Relaxed structures from a DFT study of Al(Me-amd)Cl adsorbed on Al/Sc-terminated Al3Sc(111)

They can include metastable forms and reference structures, such as a clean host or a free molecule. Learned potentials proposed many of the starting structures, and made any amorphous part.

A slab (Al49C4ClH9N2Sc16), relaxed in rev-vdW-DF2 with the first 32 atoms held:
81
Lattice="11.5808 0 0 -5.7904 10.0292 0 0 0 27.5" pbc="T T F"
Sc 0 0 6
Al 2.895 0 6
Sc 5.79 0 6
Al 8.686 0 6
Al -1.448 2.507 6
Al 1.448 2.507 6
Al 4.343 2.507 6
Al 7.238 2.507 6
Sc -2.895 5.015 6
Al 0 5.015 6
Sc 2.895 5.015 6
Al 5.79 5.015 6
Al -4.343 7.522 6
Al -1.448 7.522 6
Al 1.448 7.522 6
Al 4.343 7.522 6
Al 1.448 0.836 8.364
Al 4.343 0.836 8.364
Al 7.238 0.836 8.364
Al 10.133 0.836 8.364
Sc 0 3.343 8.364
Al 2.895 3.343 8.364
Sc 5.79 3.343 8.364
Al 8.686 3.343 8.364
Al -1.448 5.85 8.364
Al 1.448 5.85 8.364
Al 4.343 5.85 8.364
Al 7.238 5.85 8.364
Sc -2.895 8.358 8.364
Al 0 8.358 8.364
Sc 2.895 8.358 8.364
Al 5.79 8.358 8.364
Sc 2.893 1.674 10.707
Sc 8.691 1.673 10.715
Al 4.362 4.184 10.738
Sc 0.002 6.684 10.716
Sc 5.785 6.692 10.709
Al -4.33 9.178 10.748
Al 0 1.703 10.764
Al 5.793 1.689 10.805
Al -1.42 4.164 10.763
Al 1.418 4.162 10.765
Al 7.205 4.162 10.772
Al -2.895 6.725 10.771
Al 2.89 6.73 10.771
Al -1.463 9.185 10.802
Al 1.442 9.199 10.8
Al 4.303 9.178 10.775
Sc 2.902 5.013 13.044
Al 4.373 2.566 13.141
Sc -2.888 5.011 13.054
Sc -5.783 10.028 13.053
Al 1.456 2.509 13.218
Al 7.259 2.547 13.229
Al 5.794 5.001 13.219
Al -4.326 7.53 13.232
Al -1.481 7.487 13.216
Al 1.499 7.512 13.209
Al -2.922 9.985 13.158
Al 2.925 9.995 13.216
Sc 5.782 0.001 13.263
Al -1.416 2.521 13.26
Al 0.005 4.987 13.264
Al 4.343 7.524 13.276
Al 4.074 1.149 15.429
Cl 0.044 9.897 15.945
H -4.437 9.322 16.183
H 0.426 0.815 16.252
H 5.476 4.033 16.5
H 3.853 4.752 16.507
N 2.529 0.962 16.564
C 1.274 0.259 16.7
N 3.956 2.629 16.668
C 4.475 3.949 16.944
C 2.757 2.189 17.061
H 1.074 3.477 17.136
H 1.028 0.055 17.756
C 1.762 2.98 17.843
H 4.568 4.135 18.027
H 2.249 3.757 18.445
H 1.16 2.334 18.494

A slab (Al49C4ClH9N2Sc16), relaxed in rev-vdW-DF2 with the first 32 atoms held:
81
Lattice="11.5808 0 0 -5.7904 10.0292 0 0 0 27.5" pbc="T T F"
Sc 0 0 6
Al 2.895 0 6
Sc 5.79 0 6
Al 8.686 0 6
Al -1.448 2.507 6
Al 1.448 2.507 6
Al 4.343 2.507 6
Al 7.238 2.507 6
Sc -2.895 5.015 6
Al 0 5.015 6
Sc 2.895 5.015 6
Al 5.79 5.015 6
Al -4.343 7.522 6
Al -1.448 7.522 6
Al 1.448 7.522 6
Al 4.343 7.522 6
Al 1.448 0.836 8.364
Al 4.343 0.836 8.364
Al 7.238 0.836 8.364
Al 10.133 0.836 8.364
Sc 0 3.343 8.364
Al 2.895 3.343 8.364
Sc 5.79 3.343 8.364
Al 8.686 3.343 8.364
Al -1.448 5.85 8.364
Al 1.448 5.85 8.364
Al 4.343 5.85 8.364
Al 7.238 5.85 8.364
Sc -2.895 8.358 8.364
Al 0 8.358 8.364
Sc 2.895 8.358 8.364
Al 5.79 8.358 8.364
Sc 2.885 1.666 10.714
Sc 8.683 1.677 10.709
Al 7.22 4.16 10.748
Sc -0.01 6.686 10.714
Sc 5.787 6.687 10.704
Al 4.312 9.195 10.741
Al -0.003 1.713 10.771
Al 5.783 1.712 10.778
Al -1.422 4.164 10.768
Al 1.444 4.181 10.805
Al 4.345 4.171 10.799
Al -2.9 6.717 10.764
Al 2.888 6.7 10.804
Al -4.323 9.177 10.763
Al -1.484 9.175 10.77
Al 1.469 9.178 10.77
Sc 5.781 10.028 13.043
Al 5.81 4.968 13.148
Sc 8.675 5.012 13.055
Al 4.316 7.579 13.143
Sc -0.01 10.027 13.059
Al 1.403 2.487 13.221
Al 4.369 2.483 13.208
Al 7.226 2.504 13.241
Al -0.043 4.979 13.21
Al 7.23 7.531 13.205
Al 1.431 7.567 13.211
Al 2.88 10.017 13.219
Al -1.447 2.516 13.259
Sc 2.901 5.015 13.268
Al -1.475 7.524 13.273
Al -2.917 10.001 13.27
Al 4.653 6.141 15.427
Cl 2.86 4.913 15.95
H 7.307 4.188 16.207
H 8.283 5.682 16.186
H 5.033 9.74 16.419
H 3.377 9.098 16.459
N 6.198 5.91 16.557
N 4.834 7.63 16.647
C 7.433 5.171 16.682
C 4.38 8.981 16.889
C 6.024 7.154 17.03
H -3.828 8.381 17.045
H 7.709 5.003 17.737
C -4.521 7.926 17.776
H 4.316 9.205 17.968
H -3.93 7.272 18.43
H -4.966 8.733 18.369

A slab (Al49C4ClH9N2Sc16), relaxed in rev-vdW-DF2 with the first 32 atoms held:
81
Lattice="11.5808 0 0 -5.7904 10.0292 0 0 0 27.5" pbc="T T F"
Sc 0 0 6
Al 2.895 0 6
Sc 5.79 0 6
Al 8.686 0 6
Al -1.448 2.507 6
Al 1.448 2.507 6
Al 4.343 2.507 6
Al 7.238 2.507 6
Sc -2.895 5.015 6
Al 0 5.015 6
Sc 2.895 5.015 6
Al 5.79 5.015 6
Al -4.343 7.522 6
Al -1.448 7.522 6
Al 1.448 7.522 6
Al 4.343 7.522 6
Al 1.448 0.836 8.364
Al 4.343 0.836 8.364
Al 7.238 0.836 8.364
Al 10.133 0.836 8.364
Sc 0 3.343 8.364
Al 2.895 3.343 8.364
Sc 5.79 3.343 8.364
Al 8.686 3.343 8.364
Al -1.448 5.85 8.364
Al 1.448 5.85 8.364
Al 4.343 5.85 8.364
Al 7.238 5.85 8.364
Sc -2.895 8.358 8.364
Al 0 8.358 8.364
Sc 2.895 8.358 8.364
Al 5.79 8.358 8.364
Sc 2.892 1.669 10.716
Sc 8.68 1.679 10.716
Sc -0.005 6.687 10.709
Sc 5.793 6.685 10.709
Al 1.468 9.198 10.744
Al -0.001 1.716 10.772
Al 5.783 1.721 10.771
Al -1.423 4.166 10.767
Al 1.436 4.172 10.794
Al 4.34 4.178 10.789
Al 7.204 4.164 10.772
Al -2.896 6.72 10.766
Al 2.895 6.717 10.811
Al -4.32 9.179 10.76
Al -1.477 9.178 10.758
Al 4.315 9.19 10.753
Sc 0 0 13.049
Sc 5.788 0 13.043
Sc 8.683 5.013 13.056
Al 1.383 7.539 13.139
Al 1.411 2.495 13.225
Al 4.382 2.499 13.209
Al -0.037 4.973 13.207
Sc 2.897 5.03 13.238
Al 5.823 4.972 13.196
Al -4.317 7.542 13.231
Al -1.478 7.534 13.227
Al 4.401 7.538 13.185
Al 2.887 10.003 13.208
Al -1.437 2.513 13.257
Al 7.229 2.506 13.274
Al -2.901 10.01 13.261
Al 2.722 7.076 15.408
Cl 2.984 4.923 15.938
H 10.594 0.057 16.245
H 5.674 8.531 16.19
H -0.485 7.278 16.452
N 3.637 8.331 16.547
H -0.32 9.043 16.546
N 1.483 7.91 16.64
C 4.865 9.076 16.697
C 0.08 8.088 16.933
C 2.456 8.729 17.048
H 8.024 0.806 17.18
H 5.151 9.192 17.757
C 2.262 9.966 17.86
H -0.123 8.043 18.017
H 1.319 9.94 18.419
H 8.887 0.089 18.556

A slab (Al49C4ClH9N2Sc16), relaxed in rev-vdW-DF2 with the first 32 atoms held:
81
Lattice="11.5808 0 0 -5.7904 10.0292 0 0 0 27.5" pbc="T T F"
Sc 0 0 6
Al 2.895 0 6
Sc 5.79 0 6
Al 8.686 0 6
Al -1.448 2.507 6
Al 1.448 2.507 6
Al 4.343 2.507 6
Al 7.238 2.507 6
Sc -2.895 5.015 6
Al 0 5.015 6
Sc 2.895 5.015 6
Al 5.79 5.015 6
Al -4.343 7.522 6
Al -1.448 7.522 6
Al 1.448 7.522 6
Al 4.343 7.522 6
Al 1.448 0.836 8.364
Al 4.343 0.836 8.364
Al 7.238 0.836 8.364
Al 10.133 0.836 8.364
Sc 0 3.343 8.364
Al 2.895 3.343 8.364
Sc 5.79 3.343 8.364
Al 8.686 3.343 8.364
Al -1.448 5.85 8.364
Al 1.448 5.85 8.364
Al 4.343 5.85 8.364
Al 7.238 5.85 8.364
Sc -2.895 8.358 8.364
Al 0 8.358 8.364
Sc 2.895 8.358 8.364
Al 5.79 8.358 8.364
Sc 2.889 1.676 10.708
Sc 8.687 1.669 10.716
Al 4.354 4.163 10.746
Sc 0.005 6.687 10.715
Sc 5.788 6.689 10.707
Al -4.324 9.197 10.739
Al -0.006 1.716 10.772
Al 5.79 1.71 10.771
Al -1.454 4.184 10.802
Al 1.407 4.163 10.775
Al 7.223 4.17 10.803
Al -2.893 6.704 10.806
Al 2.895 6.717 10.765
Al -1.481 9.175 10.772
Al 1.475 9.178 10.763
Al 4.314 9.177 10.765
Sc -5.784 10.028 13.045
Sc 2.901 5.012 13.052
Al -4.315 7.578 13.146
Sc 0.007 10.025 13.054
Al -1.398 2.498 13.211
Al 4.359 2.514 13.226
Al 7.205 2.472 13.219
Al 0.03 4.98 13.216
Al 5.762 4.968 13.15
Al 4.35 7.522 13.217
Al -1.429 7.562 13.229
Al -2.892 10.014 13.22
Al 1.447 2.509 13.274
Sc 8.677 5.016 13.266
Al 1.478 7.534 13.262
Al 2.9 10.001 13.264
Al 6.936 6.129 15.429
Cl 8.734 4.907 15.951
H 4.321 4.122 16.206
H 3.317 5.597 16.167
H -5.089 9.717 16.431
H -3.421 9.104 16.477
N 5.395 5.866 16.558
C 4.172 5.105 16.674
N 6.728 7.61 16.654
C -4.424 8.968 16.902
C 5.546 7.112 17.034
H 3.825 8.35 17.046
H 3.889 4.937 17.727
C 4.496 7.868 17.779
H -4.368 9.19 17.981
H 3.887 7.2 18.4
H 4.934 8.655 18.404

A slab (Al49C4ClH9N2Sc16), relaxed in rev-vdW-DF2 with the first 32 atoms held:
81
Lattice="11.5808 0 0 -5.7904 10.0292 0 0 0 27.5" pbc="T T F"
Sc 0 0 6
Al 2.895 0 6
Sc 5.79 0 6
Al 8.686 0 6
Al -1.448 2.507 6
Al 1.448 2.507 6
Al 4.343 2.507 6
Al 7.238 2.507 6
Sc -2.895 5.015 6
Al 0 5.015 6
Sc 2.895 5.015 6
Al 5.79 5.015 6
Al -4.343 7.522 6
Al -1.448 7.522 6
Al 1.448 7.522 6
Al 4.343 7.522 6
Al 1.448 0.836 8.364
Al 4.343 0.836 8.364
Al 7.238 0.836 8.364
Al 10.133 0.836 8.364
Sc 0 3.343 8.364
Al 2.895 3.343 8.364
Sc 5.79 3.343 8.364
Al 8.686 3.343 8.364
Al -1.448 5.85 8.364
Al 1.448 5.85 8.364
Al 4.343 5.85 8.364
Al 7.238 5.85 8.364
Sc -2.895 8.358 8.364
Al 0 8.358 8.364
Sc 2.895 8.358 8.364
Al 5.79 8.358 8.364
Sc 2.896 1.671 10.707
Sc 8.679 1.674 10.715
Sc -0.006 6.687 10.709
Sc 5.793 6.678 10.702
Al 1.454 9.176 10.747
Al -0.005 1.687 10.807
Al 5.788 1.702 10.767
Al -1.427 4.17 10.759
Al 1.412 4.161 10.767
Al 4.371 4.159 10.762
Al 7.212 4.162 10.768
Al -2.9 6.725 10.777
Al 2.894 6.72 10.765
Al -4.347 9.191 10.796
Al -1.486 9.176 10.771
Al 4.332 9.187 10.81
Sc 2.898 5.01 13.046
Sc 8.687 5.007 13.066
Sc 0.001 10.025 13.057
Al -1.422 2.546 13.195
Al 1.451 2.548 13.193
Al 7.228 2.504 13.229
Al -0.002 4.996 13.24
Al 5.788 4.982 13.25
Al -4.307 7.513 13.207
Al 1.462 7.529 13.216
Al 4.328 7.483 13.187
Al -2.865 9.987 13.185
Al 2.852 10.001 13.171
Al 4.361 2.519 13.254
Al -1.451 7.518 13.272
Sc 5.792 10.024 13.275
Al 9.744 0.746 15.477
N -0.012 0.04 15.75
H 1.398 1.586 15.912
H 3.15 7.088 16.236
H -3.697 10.001 16.157
C 1.206 0.599 16.352
N 3.929 9.049 16.427
C 5.237 8.961 16.377
H -4.519 7.835 16.516
H 5.569 6.877 16.728
H 2.017 8.329 16.823
Cl 9.138 2.272 16.861
C 6.05 7.843 16.94
C 3.057 7.983 16.877
H 1.086 0.727 17.443
H 3.279 7.698 17.918
H 6.126 7.944 18.036
